Relaxed structures: Cs2CoS2F

One point defect at a time was put into Cs2CoS2F: S vacancy; F interstitial. The perfect cell has 24 atoms. Its lattice was held, and the atoms relaxed.

A neutral S vacancy in Cs2CoS2F (P-3m1), 24-atom cell, spin-polarized, relaxed in r2SCAN:
{"group": "P3m1", "cell": {"a": 7.348, "c": 11.344}, "sites": [["Co", "1c", "2/3", "1/3", 0.9929], ["Co", "3d", 0.1811, 0.3621, 0.008], ["Cs", "1a", 0, 0, 0.3145], ["Cs", "1b", "1/3", "2/3", 0.6649], ["Cs", "3d", 0.3302, 0.1651, 0.6775], ["Cs", "3d", 0.5032, 0.0064, 0.325], ["F", "1c", "2/3", "1/3", 0.5147], ["F", "3d", 0.1632, 0.3265, 0.4994], ["S", "1b", "1/3", "2/3", 0.1133], ["S", "3d", 0.0077, 0.5038, 0.9029], ["S", "3d", 0.3271, 0.1636, 0.084]]}

A neutral S vacancy in Cs2CoS2F (P-3m1), 24-atom cell, spin-polarized, relaxed in PBEsol (doubtful):
{"group": "P3m1", "cell": {"a": 7.285, "c": 11.022}, "sites": [["Co", "1c", "2/3", "1/3", 0.9931], ["Co", "3d", 0.1814, 0.3629, 0.0084], ["Cs", "1a", 0, 0, 0.3132], ["Cs", "1b", "1/3", "2/3", 0.6684], ["Cs", "3d", 0.3297, 0.1648, 0.6814], ["Cs", "3d", 0.5033, 0.0065, 0.322], ["F", "1c", "2/3", "1/3", 0.5144], ["F", "3d", 0.164, 0.328, 0.4993], ["S", "1b", "1/3", "2/3", 0.1047], ["S", "3d", 0.0092, 0.5046, 0.907], ["S", "3d", 0.3263, 0.1631, 0.081]]}

A neutral S vacancy in Cs2CoS2F (P-3m1), 24-atom cell, spin-polarized, relaxed in r2SCAN+rVV10:
{"group": "P3m1", "cell": {"a": 7.299, "c": 11.272}, "sites": [["Co", "1c", "2/3", "1/3", 0.9927], ["Co", "3d", 0.1805, 0.361, 0.0077], ["Cs", "1a", 0, 0, 0.3148], ["Cs", "1b", "1/3", "2/3", 0.6641], ["Cs", "3d", 0.3298, 0.1649, 0.6781], ["Cs", "3d", 0.5033, 0.0065, 0.3253], ["F", "1c", "2/3", "1/3", 0.5147], ["F", "3d", 0.1629, 0.3257, 0.4992], ["S", "1b", "1/3", "2/3", 0.1132], ["S", "3d", 0.0078, 0.5039, 0.9024], ["S", "3d", 0.3272, 0.1636, 0.0845]]}

A neutral F interstitial in Cs2CoS2F (P-3m1), 24-atom cell, spin-polarized, relaxed in r2SCAN (doubtful: the result may have an error that comes from the set-up or the analysis):
25
Lattice="3.674 -6.3636 0 3.674 6.3636 0 0 0 11.3438" pbc="T T T"
Co 3.677 -6.272 0.02
Co 1.837 -3.091 0.005
Co 5.511 -3.096 0.019
Co 3.671 0.091 0.02
S 3.674 -2.033 1.035
S 5.511 1.151 1.034
S 3.674 4.331 1.035
S 1.837 1.149 1.066
Cs 3.579 -4.11 3.73
Cs 1.837 -1.095 3.726
Cs 3.769 2.254 3.73
Cs 5.511 -0.978 3.796
F 1.837 1.133 4.817
F 1.837 -3.1 5.796
F 5.511 -2.811 5.821
F 3.929 -0.06 5.828
F 7.093 -0.06 5.828
Cs 1.837 1.142 7.417
Cs 3.666 -2.046 7.685
Cs 5.511 1.157 7.689
Cs 3.682 4.318 7.685
S 3.693 -4.163 10.33
S 1.837 -0.952 10.328
S 5.511 -0.969 10.339
S 3.655 2.201 10.33

A neutral F interstitial in Cs2CoS2F (P-3m1), 24-atom cell, spin-polarized, relaxed in PBEsol (doubtful: the result may have an error that comes from the set-up or the analysis):
25
Lattice="3.6424 -6.3088 0 3.6424 6.3088 0 0 0 11.0217" pbc="T T T"
Co 3.646 -6.222 0.016
Co 1.821 -3.069 0.002
Co 5.464 -3.073 0.016
Co 3.639 0.087 0.016
S 3.644 -2.016 0.977
S 1.821 1.137 1.005
S 5.464 1.133 0.976
S 3.641 4.293 0.977
Cs 3.541 -4.063 3.589
Cs 1.821 -1.082 3.597
Cs 3.744 2.246 3.589
Cs 5.464 -0.969 3.675
F 1.821 1.141 4.66
F 1.821 -3.075 5.631
F 5.464 -2.782 5.673
F 3.888 -0.063 5.67
F 7.039 -0.063 5.67
Cs 1.821 1.134 7.247
Cs 3.629 -2.028 7.499
Cs 5.464 1.147 7.497
Cs 3.656 4.281 7.499
S 3.659 -4.131 10.061
S 5.464 -0.967 10.066
S 1.821 -0.946 10.061
S 3.625 2.178 10.061

A neutral F interstitial in Cs2CoS2F (P-3m1), 24-atom cell, spin-polarized, relaxed in r2SCAN+rVV10 (doubtful: the result may have an error that comes from the set-up or the analysis):
25
Lattice="3.6496 -6.3213 0 3.6496 6.3213 0 0 0 11.2719" pbc="T T T"
Co 3.653 -6.231 0.026
Co 1.825 -3.073 0.005
Co 5.474 -3.077 0.026
Co 3.646 0.09 0.026
S 3.648 -2.021 1.035
S 5.474 1.144 1.035
S 3.651 4.3 1.035
S 1.825 1.139 1.073
Cs 3.559 -4.08 3.713
Cs 1.825 -1.083 3.709
Cs 5.474 -0.968 3.744
Cs 3.741 2.241 3.713
F 1.825 1.128 4.818
F 1.825 -3.077 5.758
F 5.474 -2.786 5.768
F 3.907 -0.062 5.775
F 7.042 -0.062 5.775
Cs 1.825 1.131 7.396
Cs 3.644 -2.032 7.632
Cs 5.474 1.147 7.635
Cs 3.655 4.289 7.632
S 3.67 -4.138 10.255
S 5.474 -0.965 10.264
S 1.825 -0.944 10.252
S 3.629 2.184 10.255
